Relaxed crystal structures

AgBiOS (P4/nmm), relaxed in r2SCAN+D4:
{"group": "P4/nmm", "origin": 2, "cell": {"a": 3.928, "c": 9.135}, "sites": [["Bi", "2c", 0.25, 0.25, 0.1361], ["Ag", "2b", 0.75, 0.25, 0.5], ["O", "2a", 0.75, 0.25, 0], ["S", "2c", 0.25, 0.25, 0.699]]}

Bi2O2S (P-3m1), relaxed in r2SCAN+D4:
{"group": "P-3m1", "cell": {"a": 3.951, "c": 6.774}, "sites": [["Bi", "2d", "1/3", "2/3", 0.2783], ["O", "2d", "1/3", "2/3", 0.6208], ["S", "1a", 0, 0, 0]]}

Bi2O2S (R-3), relaxed in r2SCAN+D4:
{"group": "R-3", "cell": {"a": 7.103, "c": 20.251}, "sites": [["Bi", "18f", 0.018, 0.3675, 0.4255], ["O", "18f", 0.0132, 0.2739, 0.2026], ["S", "3a", 0, 0, 0], ["S", "6c", 0, 0, 0.3304]]}

BiIrOS2 (C2/m), relaxed in r2SCAN+D4:
{"group": "C2/m", "cell": {"a": 12.028, "b": 3.655, "c": 7.582, "beta": 91.48}, "sites": [["Bi", "4i", 0.2326, 0, 0.29], ["Ir", "2a", 0, 0, 0], ["Ir", "2d", 0, 0.5, 0.5], ["O", "4i", 0.6678, 0, 0.4511], ["S", "4i", 0.627, 0, 0.019], ["S", "4i", 0.9556, 0, 0.3065]]}

Bi2HgO2S2 (C2/m), relaxed in r2SCAN+D4:
{"group": "C2/m", "cell": {"a": 19.083, "b": 3.911, "c": 3.892, "beta": 92.48}, "sites": [["Bi", "4i", 0.3164, 0, 0.7877], ["Hg", "2a", 0, 0, 0], ["O", "4i", 0.2498, 0, 0.2483], ["S", "4i", 0.107, 0, 0.7361]]}

BiAuOS (Cmme), relaxed in r2SCAN+rVV10:
{"group": "Cmme", "cell": {"a": 5.633, "b": 5.619, "c": 9.165}, "sites": [["Bi", "4g", 0, 0.25, 0.1341], ["Au", "4d", 0, 0, 0.5], ["O", "4a", 0.25, 0, 0], ["S", "4g", 0, 0.25, 0.7105]]}

Bi2PtO2S2 (Cmcm), relaxed in r2SCAN+D4:
{"group": "Cmcm", "cell": {"a": 17.801, "b": 5.431, "c": 5.611}, "sites": [["Bi", "8g", 0.1781, 0.7747, 0.25], ["Pt", "4a", 0, 0, 0], ["O", "8e", 0.2471, 0, 0], ["S", "8g", 0.0878, 0.1996, 0.25]]}

Bi2O2S (C2/m), relaxed in r2SCAN+rVV10:
{"group": "C2/m", "cell": {"a": 12.378, "b": 3.825, "c": 3.84, "beta": 105.31}, "sites": [["Bi", "4i", 0.3567, 0, 0.3286], ["O", "4i", 0.2504, 0, 0.7527], ["S", "2a", 0, 0, 0]]}

BiHgOS (C2/m), relaxed in r2SCAN+D4:
{"group": "C2/m", "cell": {"a": 5.496, "b": 5.451, "c": 11.409, "beta": 100.14}, "sites": [["Bi", "4i", 0.8012, 0, 0.1128], ["Hg", "4i", 0.1264, 0, 0.4139], ["O", "4g", 0, 0.2502, 0], ["S", "4i", 0.3421, 0, 0.2496]]}

BiHgOS (C2/m), relaxed in r2SCAN+rVV10:
{"group": "C2/m", "cell": {"a": 5.488, "b": 5.442, "c": 11.288, "beta": 101.12}, "sites": [["Bi", "4i", 0.8042, 0, 0.1144], ["Hg", "4i", 0.1324, 0, 0.4163], ["O", "4g", 0, 0.2505, 0], ["S", "4i", 0.3543, 0, 0.2534]]}
